Relaxed structures from a DFT study of one Sn atom on free-standing monolayer 1H-TaS2 with two S vacancies, one in each face and as close as they can be

They can include metastable forms and reference structures, such as a clean host or a free molecule. Learned potentials proposed many of the starting structures, and made any amorphous part.

A slab (S30SnTa16), relaxed in rev-vdW-DF2:
47
Lattice="13.3021 0 0 -6.6511 11.52 0 0 0 17" pbc="T T F"
S 3.254 0.013 6.388
S 6.647 0.008 6.394
S 10.038 0.016 6.386
S 1.658 2.827 6.398
S 11.638 2.828 6.396
S 4.977 2.865 6.436
S 8.315 2.869 6.435
S 0 5.772 6.396
S 3.336 5.76 6.393
S 6.648 5.786 6.43
S 9.961 5.764 6.384
S -1.663 8.639 6.413
S 1.665 8.637 6.415
S 5.048 8.687 6.418
S 8.248 8.694 6.418
Ta 1.54 0.9 7.881
Ta 11.758 0.898 7.876
Ta -0.001 3.824 7.927
Ta 6.647 9.735 7.945
Ta 4.99 0.928 7.974
Ta 8.312 0.93 7.972
Ta 3.333 3.878 7.975
Ta 6.65 3.855 7.99
Ta 9.969 3.881 7.968
Ta -1.683 6.695 7.965
Ta 1.68 6.699 7.968
Ta 4.964 6.699 7.985
Ta 8.338 6.703 7.981
Ta -3.345 9.612 7.958
Ta 0.005 9.623 7.97
Ta 3.354 9.621 7.96
S 3.192 0.02 9.504
S 10.105 0.021 9.507
S -1.614 2.794 9.511
S 1.604 2.792 9.516
S 4.966 2.858 9.53
S 8.331 2.862 9.526
S -0.002 5.744 9.516
S 6.651 5.794 9.546
S -1.674 8.641 9.517
S 1.673 8.64 9.52
S 5.048 8.717 9.515
S 8.247 8.717 9.51
S 6.65 0.006 9.557
S 3.324 5.759 9.565
S 9.973 5.76 9.564
Sn -0.017 0.795 10.616

A slab (S30SnTa16), relaxed in rev-vdW-DF2:
47
Lattice="13.3021 0 0 -6.6511 11.52 0 0 0 17" pbc="T T F"
S 3.257 0.026 6.446
S -1.631 2.84 6.377
S 1.664 2.804 6.445
S 3.342 5.749 6.431
S 0.028 5.758 6.419
S 1.679 8.617 6.42
S 5.054 8.677 6.444
S 8.257 8.684 6.445
S 3.379 11.511 6.378
S 6.646 0.006 6.459
S 4.98 2.867 6.471
S 8.326 2.871 6.491
S 6.657 5.772 6.469
S 9.969 5.761 6.458
S -1.662 8.64 6.473
Ta 11.718 0.916 7.842
Ta 1.543 0.892 7.963
Ta 8.366 0.913 8.009
Ta 4.99 0.954 8.022
Ta 0.004 3.82 7.971
Ta 6.636 3.848 8.036
Ta 10.041 3.82 8.008
Ta 3.333 3.87 8.023
Ta -1.62 6.663 8.006
Ta 1.686 6.707 8.004
Ta 4.966 6.698 8.022
Ta 8.319 6.719 8.021
Ta -3.363 9.621 8
Ta 0.071 9.59 8.007
Ta 3.347 9.607 7.973
Ta 6.65 9.734 7.963
S -1.583 2.766 9.543
S 1.617 2.781 9.549
S -1.666 8.641 9.539
S 5.053 8.727 9.548
S 3.471 11.508 9.545
S 3.22 0.017 9.554
S 6.661 0.001 9.574
S 4.967 2.86 9.589
S 8.341 2.863 9.554
S 0.031 5.729 9.572
S 3.333 5.756 9.607
S 6.657 5.787 9.589
S 9.98 5.751 9.573
S 1.706 8.628 9.573
S 8.247 8.719 9.553
Sn 12.723 0.36 10.623

A slab (S30SnTa16), relaxed in rev-vdW-DF2:
47
Lattice="13.3021 0 0 -6.6511 11.52 0 0 0 17" pbc="T T F"
S 8.346 3.171 6.281
S -0.268 11.327 6.318
S 5 2.949 6.578
S -3.3 5.885 6.583
S 6.641 5.865 6.627
S -1.696 8.6 6.625
S -3.405 11.509 6.649
S 11.653 2.784 6.683
S 1.708 2.93 6.676
S 0.033 5.721 6.713
S 3.372 5.789 6.717
S -5.008 8.743 6.652
S 1.756 8.648 6.815
S 4.943 8.767 6.819
S 3.174 11.439 7.113
Ta 7.878 1.197 7.425
Sn 12.717 0.675 7.782
Ta 4.971 1.041 8.12
Ta 6.702 3.903 8.107
Ta 10.035 4.023 8.09
Ta -1.631 6.716 8.231
Ta 8.315 6.771 8.204
Ta -0.07 9.55 8.169
Ta -3.282 9.619 8.245
Ta 0.041 3.797 8.298
Ta 3.377 3.828 8.255
Ta 1.7 6.655 8.295
Ta 5.025 6.739 8.283
Ta 6.733 9.416 8.319
Ta 2.018 1.17 8.372
Ta 3.349 9.481 8.609
Ta 10.287 1.086 9.175
S 6.799 0.067 9.464
S 8.432 2.673 9.463
S 5.126 2.884 9.73
S -0.002 5.738 9.825
S 3.398 5.735 9.836
S 6.734 5.708 9.769
S 9.96 5.764 9.763
S -1.637 8.643 9.808
S -1.724 3.003 9.882
S 1.539 8.593 9.898
S -4.912 8.655 9.875
S -3.171 11.503 9.871
S 1.726 2.947 9.951
S 5.136 8.538 9.981
S 3.532 11.002 10.719

A slab (S30SnTa16), relaxed in rev-vdW-DF2:
47
Lattice="13.3021 0 0 -6.6511 11.52 0 0 0 17" pbc="T T F"
Sn -0.012 0.774 6.386
S 3.324 5.742 7.432
S 9.972 5.743 7.438
S -0.002 11.51 7.444
S 3.192 0.003 7.497
S 10.105 0.005 7.491
S 1.607 2.777 7.486
S 4.966 2.839 7.465
S 8.332 2.847 7.477
S 11.69 2.779 7.485
S 0.001 5.727 7.484
S 6.653 5.778 7.453
S -1.673 8.625 7.486
S 1.675 8.622 7.477
S 5.049 8.699 7.486
S 8.248 8.701 7.489
Ta 4.99 0.914 9.026
Ta 8.314 0.91 9.027
Ta 6.641 3.839 9.009
Ta 3.341 3.864 9.024
Ta 9.978 3.861 9.032
Ta -1.68 6.675 9.035
Ta 1.684 6.685 9.031
Ta 4.964 6.677 9.014
Ta 8.338 6.689 9.019
Ta -3.347 9.596 9.043
Ta 0.012 9.606 9.03
Ta 3.353 9.605 9.038
Ta 1.539 0.885 9.121
Ta 11.758 0.882 9.121
Ta -0.004 3.808 9.072
Ta 6.646 9.719 9.056
S 10.04 -0.001 10.613
S 1.661 2.814 10.6
S 4.978 2.848 10.567
S 11.64 2.81 10.606
S 8.315 2.853 10.56
S 3.336 5.744 10.608
S 9.961 5.747 10.614
S 0.003 5.756 10.604
S 6.65 5.769 10.571
S -1.661 8.622 10.585
S 1.668 8.62 10.587
S 5.047 8.668 10.579
S 8.248 8.677 10.583
S -3.395 11.518 10.612
S -0.004 11.512 10.604

A slab (S30SnTa16), relaxed in rev-vdW-DF2:
47
Lattice="13.3021 0 0 -6.6511 11.52 0 0 0 17" pbc="T T F"
S 3.247 0.045 6.412
S 6.646 0.026 6.399
S 10.046 0.047 6.411
S 1.643 2.815 6.433
S 11.652 2.811 6.431
S 0 5.761 6.426
S 3.326 5.76 6.407
S 6.649 5.782 6.427
S 9.969 5.763 6.4
S -1.652 8.64 6.411
S 1.653 8.64 6.411
S -5.012 8.679 6.374
S 5.002 8.672 6.377
S 4.967 2.879 6.452
S 8.326 2.882 6.456
Ta 6.647 9.741 7.809
Ta 1.539 0.896 7.944
Ta 11.756 0.898 7.948
Ta -3.331 9.631 7.938
Ta 3.334 9.64 7.942
Ta 5.007 0.94 7.99
Ta 8.298 0.938 7.99
Ta -0.007 3.821 7.987
Ta 3.322 3.88 7.998
Ta 6.65 3.86 8.004
Ta 9.987 3.883 7.995
Ta -1.682 6.709 7.98
Ta 1.68 6.715 7.982
Ta 4.973 6.713 7.975
Ta 8.328 6.719 7.972
Ta 0.006 9.641 7.971
S 3.214 0.015 9.524
S 10.081 0.015 9.53
S 1.624 2.789 9.528
S 11.667 2.787 9.529
S 4.962 2.87 9.547
S 8.332 2.875 9.543
S -0.001 5.768 9.542
S 6.651 5.806 9.547
S -1.677 8.662 9.517
S 1.675 8.662 9.522
S 5.055 8.765 9.488
S 8.239 8.766 9.485
S 6.647 0.014 9.574
S 3.332 5.78 9.571
S 9.962 5.783 9.572
Sn 6.642 10.782 10.627
